Relaxed structures from a DFT study of an ordered monolayer of the thiol C11H24S (R-SH → RS* + H*, R = undecyl, H* on a surface anion) on bare Cu2O(111)

They can include metastable forms, forms that only their symmetry keeps from distorting, and reference structures, such as a clean host or a free molecule. Many lattices were held, and may come from another functional. Learned potentials proposed many of the starting structures, and made any amorphous part.

A slab (33 C, 32 Cu, 72 H, 16 O and 3 S atoms), relaxed in rev-vdW-DF2 with the first 24 atoms held:
156
Lattice="0 10.3618 0 -5.9824 0 0 0 0 42" pbc="T T F"
O -2.482 1.739 1
O -5.474 6.92 1
Cu -1.04 2.603 1.627
Cu -4.031 7.784 1.627
Cu -2.604 0.077 1.687
Cu -3.858 2.662 1.716
Cu -5.595 5.258 1.687
Cu -0.867 7.843 1.716
O -5.477 3.472 2.111
O -2.486 8.653 2.111
Cu -2.011 4.684 2.224
Cu -5.002 9.865 2.224
O -0.15 0.395 3.472
O -3.141 5.576 3.472
Cu -5.933 3.676 3.914
Cu -2.941 8.857 3.914
Cu -4.649 1.229 4.211
Cu -1.657 1.218 4.158
Cu -4.649 6.399 4.158
Cu -1.658 6.41 4.211
Cu -3.211 3.872 4.253
Cu -0.219 9.053 4.253
O -3.14 2.11 4.836
O -0.149 7.291 4.836
O -0.242 3.852 5.762
O -3.219 9.01 5.771
Cu -1.766 4.707 6.448
Cu -0.215 2.119 6.506
Cu -4.69 4.697 6.451
Cu -3.251 7.287 6.473
Cu -4.701 9.87 6.508
Cu -1.723 9.89 6.47
Cu -3.184 2.036 6.697
Cu -0.242 7.243 6.693
O -0.222 0.362 7.202
O -3.228 5.595 7.232
O -3.226 1.987 8.565
O -0.355 7.17 8.561
Cu -4.793 3.107 8.712
Cu -1.725 3.103 8.726
Cu -3.08 0.138 8.815
H -0.342 5.131 8.832
H -1.157 7.683 8.836
Cu -5.934 0.773 9.015
Cu -4.685 7.987 8.996
Cu -3.404 5.275 9.078
O -0.299 4.21 9.188
O -2.947 8.679 9.318
H -2.709 8.571 10.267
Cu -0.285 9.615 11.032
S -5.844 1.369 11.096
S -3.77 4.653 11.108
H -3.498 1.939 11.313
Cu -4.899 6.484 11.283
H -1.421 5.193 11.477
H -3.739 0.188 11.557
C -4.133 1.188 11.806
H -1.799 3.49 11.758
S -0.652 7.684 11.868
C -2.14 4.521 11.959
C -4.186 1.396 13.315
H -2.044 1.699 13.495
H -4.498 2.437 13.524
C -2.227 4.783 13.455
H -0.092 5.1 13.633
H -2.535 5.833 13.621
H -4.366 8.691 13.61
C -0.455 8.068 13.669
H -2.574 0.045 13.801
H -4.966 0.743 13.754
H -0.875 9.072 13.832
H -3.016 4.153 13.909
C -2.839 1.105 13.983
H -0.604 3.449 13.964
H -4.605 6.976 13.977
C -0.882 4.507 14.135
H -1.09 7.347 14.209
C -5.004 7.989 14.179
C -2.84 1.382 15.488
H -0.697 1.642 15.643
C -0.871 4.799 15.636
H -3.105 2.442 15.663
C -4.923 8.29 15.677
H -2.785 8.635 15.735
H -4.717 5.125 15.753
H -1.162 5.852 15.814
H -5.212 9.343 15.857
H -1.256 0.008 16.019
H -3.638 0.786 15.974
H -5.218 3.475 16.138
H -1.643 4.186 16.14
H -3.264 6.974 16.113
C -1.5 1.079 16.159
H -5.668 7.673 16.215
C -5.493 4.538 16.284
C -3.541 8.034 16.276
C -1.47 1.411 17.653
H -5.306 1.661 17.784
H -1.718 2.481 17.795
C -5.449 4.873 17.775
C -3.477 8.353 17.769
H -3.304 5.138 17.889
H -5.704 5.942 17.917
H -1.332 8.625 17.868
H -3.733 9.42 17.924
H -5.87 0.038 18.2
H -2.268 0.845 18.172
C -0.125 1.113 18.319
H -3.854 3.51 18.303
H -0.257 4.303 18.302
H -1.873 6.99 18.267
H -4.259 7.775 18.299
C -4.097 4.584 18.428
C -2.119 8.061 18.405
C -0.086 1.479 19.804
H -3.918 1.701 19.935
H -0.316 2.555 19.92
C -4.052 4.947 19.912
C -2.067 8.408 19.893
H -1.903 5.175 20.041
H -4.281 6.024 20.03
H -5.903 8.65 20.005
H -2.306 9.481 20.026
H -0.892 0.938 20.336
H -4.506 0.096 20.383
H -4.859 4.407 20.444
H -0.488 7.029 20.422
H -2.864 7.853 20.425
C -4.729 1.176 20.477
H -2.485 3.563 20.471
C -0.719 8.104 20.546
C -2.711 4.641 20.58
C -4.688 1.576 21.953
H -4.904 2.656 22.04
C -0.664 8.468 22.029
H -2.52 1.772 22.107
C -2.668 5.024 22.061
H -4.504 8.721 22.142
H -0.503 5.244 22.207
H -2.892 6.102 22.16
H -0.895 9.544 22.153
H -5.505 1.06 22.493
H -5.061 7.094 22.544
H -3.136 0.185 22.613
C -3.351 1.265 22.626
H -3.477 4.495 22.6
H -1.461 7.924 22.573
H -1.101 3.64 22.687
C -1.324 4.718 22.722
C -5.296 8.166 22.679
H -3.339 1.595 23.677
H -1.309 5.029 23.779
C -5.258 8.515 24.166
H -5.472 9.584 24.326
H -4.276 8.299 24.614
H -0.034 7.939 24.723

A slab (33 C, 32 Cu, 72 H, 16 O and 3 S atoms), relaxed in rev-vdW-DF2 with the first 24 atoms held:
156
Lattice="0 10.3618 0 -5.9824 0 0 0 0 42" pbc="T T F"
O -2.482 1.739 1
O -5.474 6.92 1
Cu -1.04 2.603 1.627
Cu -4.031 7.784 1.627
Cu -2.604 0.077 1.687
Cu -3.858 2.662 1.716
Cu -5.595 5.258 1.687
Cu -0.867 7.843 1.716
O -5.477 3.472 2.111
O -2.486 8.653 2.111
Cu -2.011 4.684 2.224
Cu -5.002 9.865 2.224
O -0.15 0.395 3.472
O -3.141 5.576 3.472
Cu -5.933 3.676 3.914
Cu -2.941 8.857 3.914
Cu -4.649 1.229 4.211
Cu -1.657 1.218 4.158
Cu -4.649 6.399 4.158
Cu -1.658 6.41 4.211
Cu -3.211 3.872 4.253
Cu -0.219 9.053 4.253
O -3.14 2.11 4.836
O -0.149 7.291 4.836
O -0.24 3.856 5.759
O -3.233 9.03 5.758
Cu -4.677 4.707 6.408
Cu -1.772 4.732 6.402
Cu -0.21 2.121 6.502
Cu -3.264 7.311 6.463
Cu -4.719 9.879 6.5
Cu -1.736 9.902 6.465
Cu -3.186 2.061 6.696
Cu -0.313 7.303 6.704
O -0.236 0.369 7.198
O -3.23 5.61 7.202
H -0.233 4.896 8.227
O -3.2 2.035 8.564
O -0.483 7.464 8.575
Cu -1.688 3.12 8.706
Cu -3.078 0.192 8.791
Cu -4.797 3.081 8.768
Cu -5.95 0.774 9.014
O -0.281 4.326 9.033
Cu -3.418 5.292 9.049
H -0.632 6.608 9.038
Cu -4.705 8.069 8.981
H -2.237 8.303 9.067
O -3.031 8.796 9.393
Cu -0.36 9.655 11.036
S -5.805 1.389 11.085
S -3.737 4.643 11.075
H -3.431 1.855 11.256
Cu -4.808 6.512 11.253
H -1.377 5.183 11.389
H -3.747 0.116 11.522
H -1.752 3.474 11.686
C -4.089 1.135 11.768
C -2.085 4.508 11.886
S -0.569 7.688 11.855
C -4.105 1.372 13.274
H -1.96 1.683 13.401
C -2.14 4.781 13.382
H -4.41 2.417 13.472
H -0.002 5.094 13.52
H -2.433 5.836 13.544
H -4.232 8.681 13.532
H -2.475 0.032 13.743
H -4.875 0.728 13.742
C -0.317 8.047 13.652
H -0.746 9.045 13.839
C -2.743 1.093 13.916
H -0.51 3.443 13.864
H -2.925 4.162 13.857
H -4.454 6.971 13.935
C -0.783 4.502 14.038
C -4.854 7.986 14.127
H -0.929 7.317 14.204
C -2.714 1.395 15.415
H -0.57 1.676 15.531
C -0.746 4.798 15.537
H -2.982 2.458 15.577
H -4.592 5.141 15.607
C -4.747 8.312 15.618
H -2.609 8.663 15.646
H -1.044 5.849 15.717
H -5.036 9.367 15.784
H -1.108 0.043 15.938
H -3.499 0.805 15.928
H -5.073 3.492 16.024
H -3.08 7.006 16.049
C -1.359 1.113 16.068
H -1.502 4.18 16.058
C -5.353 4.555 16.16
H -5.484 7.703 16.177
C -3.358 8.067 16.202
C -1.309 1.465 17.556
C -5.287 4.911 17.645
H -5.142 1.709 17.659
H -1.552 2.537 17.687
H -3.139 5.182 17.727
C -3.281 8.404 17.69
H -5.54 5.981 17.776
H -1.133 8.662 17.769
H -3.527 9.474 17.835
H -5.708 0.094 18.1
H -2.103 0.908 18.091
C -5.94 1.171 18.209
H -3.682 3.559 18.17
H -0.085 4.348 18.192
H -1.684 7.035 18.189
H -4.063 7.838 18.232
C -3.925 4.633 18.283
C -1.921 8.109 18.318
C -5.881 1.552 19.688
H -3.728 1.76 19.795
H -0.12 2.632 19.797
C -3.863 5.015 19.762
C -1.854 8.47 19.801
H -1.711 5.224 19.871
H -4.084 6.095 19.869
H -5.688 8.689 19.889
H -2.079 9.547 19.925
H -0.704 1.022 20.234
H -4.323 0.161 20.259
C -4.537 1.244 20.35
H -2.306 3.623 20.329
H -4.67 4.487 20.307
H -0.285 7.078 20.323
H -2.653 7.929 20.344
C -2.521 4.706 20.423
C -0.504 8.157 20.442
C -4.476 1.65 21.823
H -4.676 2.734 21.907
C -2.462 5.11 21.898
C -0.426 8.53 21.922
H -2.305 1.822 21.955
H -0.293 5.301 22.023
H -2.672 6.192 21.982
H -4.264 8.764 21.981
H -0.653 9.607 22.04
H -5.294 1.149 22.373
H -3.274 4.6 22.449
H -4.826 7.151 22.427
H -2.936 0.239 22.46
C -3.136 1.323 22.481
H -0.91 3.714 22.537
H -1.216 7.992 22.481
C -5.048 8.227 22.548
C -1.118 4.796 22.554
H -3.107 1.646 23.534
H -1.09 5.126 23.605
C -4.965 8.603 24.026
H -5.161 9.678 24.175
H -3.972 8.382 24.447
H -5.711 8.046 24.617

A slab (33 C, 32 Cu, 72 H, 16 O and 3 S atoms), relaxed in rev-vdW-DF2 with the first 24 atoms held:
156
Lattice="0 10.3618 0 -5.9824 0 0 0 0 42" pbc="T T F"
O -2.482 1.739 1
O -5.474 6.92 1
Cu -1.04 2.603 1.627
Cu -4.031 7.784 1.627
Cu -2.604 0.077 1.687
Cu -3.858 2.662 1.716
Cu -5.595 5.258 1.687
Cu -0.867 7.843 1.716
O -5.477 3.472 2.111
O -2.486 8.653 2.111
Cu -2.011 4.684 2.224
Cu -5.002 9.865 2.224
O -0.15 0.395 3.472
O -3.141 5.576 3.472
Cu -5.933 3.676 3.914
Cu -2.941 8.857 3.914
Cu -4.649 1.229 4.211
Cu -1.657 1.218 4.158
Cu -4.649 6.399 4.158
Cu -1.658 6.41 4.211
Cu -3.211 3.872 4.253
Cu -0.219 9.053 4.253
O -3.14 2.11 4.836
O -0.149 7.291 4.836
O -0.279 3.852 5.767
O -3.226 8.988 5.772
Cu -0.221 2.097 6.441
Cu -1.72 9.896 6.441
Cu -4.755 4.705 6.502
Cu -1.775 4.752 6.457
Cu -3.281 7.273 6.499
Cu -4.705 9.847 6.524
Cu -3.154 2.057 6.699
Cu -0.3 7.384 6.675
O -0.218 0.375 7.194
O -3.269 5.572 7.259
O -3.247 1.981 8.548
O -0.473 7.476 8.537
Cu -3.168 0.122 8.73
Cu -4.876 2.84 8.73
Cu -0.412 5.614 8.826
H -1.347 7.922 8.788
H -1.208 3.363 8.888
Cu -0.407 0.547 9.062
Cu -3.267 5.145 9.086
O -0.408 3.803 9.263
O -2.792 8.696 9.257
Cu -4.731 8.209 9.355
H -2.507 8.803 10.193
Cu -2.542 2.3 10.487
Cu -4.673 6.022 11.01
S -1.108 0.754 11.096
S -3.261 4.328 11.118
H -0.935 4.822 11.496
H -4.768 1.177 11.585
S -5.335 7.997 11.601
H -5.748 2.618 11.921
H -2.916 8.252 11.923
H -1.964 6.177 12.037
C -5.705 1.526 12.056
C -1.849 5.082 12.059
H -3.826 9.68 12.437
C -3.815 8.578 12.475
C -5.733 1.134 13.529
H -1.768 3.447 13.466
C -1.788 4.553 13.485
H -5.778 0.032 13.615
H -3.588 1.34 13.727
H -5.627 4.79 13.663
H -3.718 6.982 13.923
C -3.709 8.089 13.911
H -0.675 1.516 14.004
H -2.708 4.84 14.03
H -1.556 8.298 13.998
H -4.49 2.777 14.21
C -0.555 5.092 14.219
H -0.564 6.198 14.189
C -4.5 1.671 14.264
H -4.604 8.408 14.478
C -2.441 8.614 14.585
H -2.438 9.721 14.553
C -4.41 1.231 15.726
H -0.436 3.512 15.7
C -0.449 4.619 15.668
H -4.435 0.125 15.782
H -4.287 4.861 15.817
H -2.259 1.403 15.871
C -2.3 8.147 16.031
H -2.292 7.04 16.064
H -1.357 4.926 16.225
H -0.152 8.364 16.154
H -5.308 1.579 16.275
H -5.209 6.274 16.34
C -3.154 1.748 16.427
H -3.131 2.854 16.374
C -5.193 5.167 16.378
H -3.196 8.458 16.606
C -1.048 8.688 16.719
H -1.05 9.794 16.669
C -5.062 4.712 17.832
H -3.056 0.204 17.943
C -3.037 1.309 17.887
H -5.043 3.606 17.873
H -0.885 1.487 18.024
H -2.918 4.965 17.972
H -0.919 7.136 18.222
C -0.921 8.243 18.173
H -4.756 8.461 18.314
H -3.931 1.652 18.445
H -5.968 5.017 18.393
H -1.76 2.94 18.519
C -3.824 5.271 18.533
H -3.843 6.378 18.49
C -1.779 1.834 18.579
H -1.822 8.565 18.733
H -5.658 9.892 18.818
C -5.658 8.786 18.87
C -1.665 1.403 20.041
H -3.68 3.713 20.027
C -3.693 4.82 19.987
H -1.691 0.298 20.104
H -1.548 5.074 20.12
H -5.494 1.572 20.183
C -5.542 8.343 20.327
H -5.548 7.237 20.375
H -4.597 5.13 20.546
H -3.395 8.545 20.484
H -2.557 1.756 20.594
C -0.406 1.923 20.735
H -0.38 3.028 20.674
C -2.452 5.369 20.691
H -2.473 6.476 20.667
H -0.463 8.671 20.878
C -4.298 8.878 21.033
H -4.289 9.984 20.978
C -2.308 4.891 22.136
C -0.296 1.49 22.198
H -2.292 3.786 22.15
H -0.321 0.386 22.251
H -0.148 5.154 22.266
H -4.11 1.67 22.355
H -4.208 7.333 22.539
C -4.191 8.437 22.493
H -1.189 1.838 22.75
H -3.207 5.185 22.71
H -2.027 8.64 22.653
C -1.057 5.436 22.824
C -5.016 2.012 22.884
H -4.995 3.114 22.893
H -1.08 6.536 22.88
H -5.09 8.775 23.043
C -2.936 8.968 23.185
H -2.928 10.07 23.201
H -0.953 5.047 23.849
H -4.946 1.664 23.927
H -2.861 8.614 24.225

A slab (11 C, 16 Cu, 24 H, 8 O and 1 S atoms), relaxed in rev-vdW-DF2 with the first 12 atoms held:
60
Lattice="2.9912 -5.1809 0 2.9912 5.1809 0 0 0 42" pbc="T T F"
O 3.5 1.739 1
Cu 1.951 -2.578 1.627
Cu 3.378 0.077 1.687
Cu 2.124 2.662 1.716
O 3.496 -1.709 2.111
Cu 0.98 -0.497 2.224
O 2.842 -4.786 3.472
Cu 3.041 -1.505 3.914
Cu 1.334 1.229 4.211
Cu 4.325 1.218 4.158
Cu 2.772 3.872 4.253
O 2.842 2.11 4.836
O 2.749 -1.361 5.771
Cu 2.789 -3.095 6.456
Cu 1.264 -0.48 6.474
Cu 4.255 -0.533 6.513
Cu 2.92 2.037 6.695
O 5.745 0.373 7.187
O 2.986 1.875 8.546
Cu 4.248 -2.564 8.761
Cu 2.866 0.064 8.899
Cu 2.837 -4.842 9.072
O 2.714 -1.724 9.501
Cu 3.447 3.234 9.815
H 2.874 -1.746 10.469
S 0.388 -0.178 11.109
H 4.058 -0.761 11.58
H 4.225 1.745 11.839
C 4.858 -0.293 12.17
C 4.405 1.064 12.698
H 5.119 -0.977 12.996
H 3.366 -3.318 13.204
H 3.418 0.927 13.182
H 1.743 -1.42 13.392
C 2.381 -3.469 13.689
C 1.866 -2.134 14.23
H 2.56 -4.168 14.53
H 3.843 2.9 14.656
H 3.785 -1.371 14.886
H 2.117 0.53 14.994
C 2.767 -1.515 15.299
C 2.244 -0.181 15.833
H 2.884 -2.227 16.14
H 1.23 -0.33 16.253
H 4.16 0.592 16.477
H 2.508 2.492 16.594
C 3.145 0.445 16.899
C 2.625 1.78 17.434
H 3.268 -0.266 17.738
H 1.608 1.636 17.849
H 1.559 -2.669 18.102
H 2.968 4.458 18.132
C 3.523 2.403 18.504
C 3.03 3.766 18.992
H 4.986 -1.518 19.368
H 3.604 1.711 19.365
H 1.967 -0.719 19.739
C 0.922 -0.808 20.081
H 0.579 0.198 20.372
H 0.923 -1.438 20.986

A slab (11 C, 16 Cu, 24 H, 8 O and 1 S atoms), relaxed in rev-vdW-DF2 with the first 12 atoms held:
60
Lattice="2.9912 -5.1809 0 2.9912 5.1809 0 0 0 42" pbc="T T F"
O 3.5 1.739 1
Cu 1.951 -2.578 1.627
Cu 3.378 0.077 1.687
Cu 2.124 2.662 1.716
O 3.496 -1.709 2.111
Cu 0.98 -0.497 2.224
O 2.842 -4.786 3.472
Cu 3.041 -1.505 3.914
Cu 1.334 1.229 4.211
Cu 4.325 1.218 4.158
Cu 2.772 3.872 4.253
O 2.842 2.11 4.836
O 2.77 -1.369 5.79
Cu 1.29 -0.505 6.547
Cu 4.258 -0.512 6.544
Cu 2.784 -3.074 6.564
Cu 2.794 2.044 6.669
O 5.763 0.365 7.233
O 2.764 1.968 8.505
Cu 2.75 0.201 9.024
Cu 4.278 -2.317 9.148
Cu 5.787 0.166 9.109
Cu 4.276 2.85 9.063
O 2.75 -1.49 9.876
H 2.709 -1.382 10.852
S 2.789 4.828 11.18
H 4.6 1.774 11.422
C 5.133 1.103 12.117
H 4.048 -3.041 12.187
H 4.377 0.718 12.821
C 3.236 -3.336 12.88
H 2.351 -1.342 12.882
C 2.699 -2.102 13.613
H 0.703 1.149 13.609
H 4.651 -1.243 13.995
H 1.792 -2.376 14.187
H 2.918 0.542 14.449
C 3.722 -1.466 14.556
C 3.202 -0.194 15.227
H 4.006 -2.202 15.334
H 5.146 0.664 15.65
H 2.266 -0.425 15.773
H 3.454 2.476 16.036
C 4.201 0.449 16.189
C 3.678 1.736 16.83
H 4.464 -0.277 16.982
H 2.63 -2.643 17.343
H 2.712 1.529 17.33
H 0.92 -0.799 17.649
C 1.656 -2.827 17.839
C 1.151 -1.522 18.456
H 4.85 1.622 18.645
H 3.1 -0.703 18.904
H 3.183 3.472 18.979
H 1.414 1.164 19.251
C 2.144 -0.885 19.431
C 1.634 0.423 20.037
H 2.374 -1.606 20.238
H 0.704 0.26 20.606
H 2.373 0.869 20.721

A slab (11 C, 16 Cu, 24 H, 8 O and 1 S atoms), relaxed in rev-vdW-DF2 with the first 12 atoms held:
60
Lattice="2.9912 -5.1809 0 2.9912 5.1809 0 0 0 42" pbc="T T F"
O 3.5 1.739 1
Cu 1.951 -2.578 1.627
Cu 3.378 0.077 1.687
Cu 2.124 2.662 1.716
O 3.496 -1.709 2.111
Cu 0.98 -0.497 2.224
O 2.842 -4.786 3.472
Cu 3.041 -1.505 3.914
Cu 1.334 1.229 4.211
Cu 4.325 1.218 4.158
Cu 2.772 3.872 4.253
O 2.842 2.11 4.836
O 2.773 -1.32 5.774
Cu 2.807 -3.03 6.535
Cu 1.276 -0.459 6.481
Cu 4.288 -0.476 6.466
Cu 2.904 2.067 6.691
O 2.772 -4.779 7.195
O 3.05 2.122 8.533
Cu 4.539 -1.948 8.816
Cu 1.568 -2.047 8.889
Cu 2.842 -4.764 9.081
O 3.037 -1.076 9.613
Cu 2.168 0.977 9.823
H 3.095 -1.352 10.554
S 3.428 -4.388 11.137
H 3.717 3.554 11.436
H 4.345 -1.174 12.041
C 0.477 -0.785 12.106
C 5.128 -1.021 12.808
H 1.293 -0.677 12.843
H 2.441 2.05 13.192
H 4.839 -0.109 13.364
H 3.021 -2.605 13.616
C 2.149 2.958 13.755
C 3.776 -2.442 14.411
H 2.921 3.11 14.535
H 3.475 -1.518 14.943
H 1.045 0.635 14.86
H 4.596 1.207 15.223
C 3.735 -3.618 15.387
C 2.357 -3.816 16.021
H 1.498 1.717 16.184
H 2.057 -2.881 16.536
H 2.598 4.448 16.503
H 3.16 -0.155 16.832
C 5.286 0.203 17.013
C 3.902 0.014 17.637
H 3.042 -4.816 17.814
H 4.165 -2.076 18.143
H 3.596 0.952 18.14
H 1.719 -1.528 18.394
C 3.831 -1.141 18.637
C 2.433 -1.352 19.221
H 4.55 -0.96 19.461
H 2.683 -3.455 19.744
H 2.1 -0.418 19.712
C 2.362 -2.511 20.215
H 4.33 2.524 20.597
H 3.022 -2.331 21.08
